Relaxed point defects in Al4SiC4 (P63mc)

Each is one defect in a periodic cell, named by the atoms that it adds and removes. Nearby atoms may have rearranged, and its site needn't be the most stable one. Unless it was free, the lattice is the bulk crystal's, which may come from another functional.

One Al vacancy (Al55C56Si14), relaxed in r2SCAN:
125
Lattice="6.5601 5.6812 0 1.64 -8.5218 0 0 -5.6812 -21.6567" pbc="T T T"
Si 1.567 -12.274 -20.073
Si 3.206 -9.419 -20.07
Si 1.635 -6.703 -20.079
Si 4.98 -6.579 -20.07
Si 6.604 -3.815 -20.086
Si 6.546 -9.494 -20.006
Si 3.281 -3.768 -20.024
C 3.248 -11.337 -19.701
C 4.902 -8.503 -19.696
C 3.28 -5.689 -19.7
C 4.913 -2.841 -19.65
C 6.556 -0.004 -19.702
C 1.637 -8.52 -19.568
C 6.554 -5.683 -19.571
Al 3.262 -11.349 -17.547
Al 1.644 -8.522 -17.519
Al 4.905 -8.506 -17.535
Al 3.27 -5.694 -17.544
Al 6.552 -5.689 -17.523
Al 4.925 -2.843 -17.535
Al 6.565 0.01 -17.548
C 3.26 -3.796 -17
C 4.915 -0.927 -16.998
C 1.647 -12.31 -16.945
C 3.292 -9.472 -16.925
C 1.627 -6.621 -16.93
C 4.901 -6.623 -16.925
C 6.565 -3.793 -16.939
Al 3.254 -3.794 -15.087
Al 4.923 -0.921 -15.086
Al 1.643 -12.31 -15.032
Al 3.258 -9.46 -15.015
Al 4.918 -6.656 -15.015
Al 1.661 -6.606 -15.019
Al 6.58 -3.806 -15.046
C 4.914 -2.837 -14.143
C 1.665 -8.539 -13.98
C 4.926 -8.494 -13.984
C 3.252 -5.69 -13.985
C 6.583 -5.692 -13.985
C 1.623 -2.858 -13.991
C 6.554 0.024 -13.993
Al 4.913 -4.686 -13.128
Al 3.325 -1.919 -13.13
Al 6.516 -1.91 -13.13
Al 1.641 -10.423 -13.002
Al 3.279 -7.577 -12.995
Al 6.567 -7.578 -13.006
Al 1.64 -4.727 -13.007
C 4.924 -4.68 -11.267
C 3.329 -1.923 -11.269
C 6.516 -1.921 -11.271
C 1.65 -10.42 -11.014
C 3.284 -7.576 -11.007
C 1.637 -4.739 -11.018
C 4.923 0.952 -11.015
Al 1.535 -8.465 -10.806
Al 3.386 -5.618 -10.807
Al 6.462 -5.619 -10.809
Al 1.75 -2.786 -10.808
Al 3.288 -0.123 -10.805
Al 6.558 -0.122 -10.808
Al 4.924 -2.84 -10.708
Si 1.641 -10.42 -9.064
Si 1.643 -4.733 -9.071
Si 4.929 0.944 -9.065
Si 3.284 -7.576 -9.044
C 1.651 -8.538 -8.645
C 3.265 -5.68 -8.648
C 6.568 -5.689 -8.642
C 1.64 -2.845 -8.64
C 4.927 -2.838 -8.579
C 3.294 0.011 -8.646
C 6.571 0.003 -8.638
Si 4.918 -4.751 -8.219
Si 3.273 -1.882 -8.215
Si 6.586 -1.892 -8.209
Al 1.773 -8.629 -6.511
Al 6.681 -5.758 -6.503
Al 3.13 -5.734 -6.521
Al 1.527 -2.91 -6.507
Al 6.578 0.129 -6.498
Al 3.32 0.155 -6.519
Al 4.928 -2.84 -6.434
C 4.91 -4.781 -6.297
C 3.252 -1.862 -6.276
C 6.617 -1.887 -6.267
C 3.292 -7.573 -6.055
C 1.637 -4.719 -5.898
C 4.951 0.939 -5.923
C 6.564 3.766 -5.925
Al 4.914 -4.817 -4.365
Al 3.218 -1.854 -4.335
Al 6.64 -1.888 -4.316
Al 3.315 -7.558 -4.214
Al 1.494 -4.661 -4.017
Al 5.063 1.04 -4.043
Al 6.565 3.618 -4.046
C 4.927 -2.85 -3.389
C 1.656 -8.54 -3.184
C 3.283 -5.694 -3.174
C 3.289 0.021 -3.181
C 4.782 2.921 -3.239
C 1.773 -2.767 -3.114
C 6.564 -0.156 -3.114
Al 3.389 -3.797 -2.386
Al 6.524 -3.794 -2.36
Al 4.866 -1.033 -2.389
Al 1.682 -6.706 -2.325
Al 1.678 -0.875 -2.332
Al 3.292 1.945 -2.302
Al 1.54 -2.898 -0.767
Al 6.542 0.111 -0.762
C 1.602 -6.61 -0.385
C 3.257 -3.759 -0.422
C 6.535 -3.786 -0.4
C 1.627 -0.976 -0.388
C 4.935 -0.936 -0.423
C 3.27 1.901 -0.359
C 6.563 1.89 -0.265
Al 4.964 2.819 -0.294
Al 3.26 -5.664 -0.2
Al 4.909 -2.828 -0.154
Al 8.182 -2.842 -0.195
Al 3.276 -0.005 -0.201
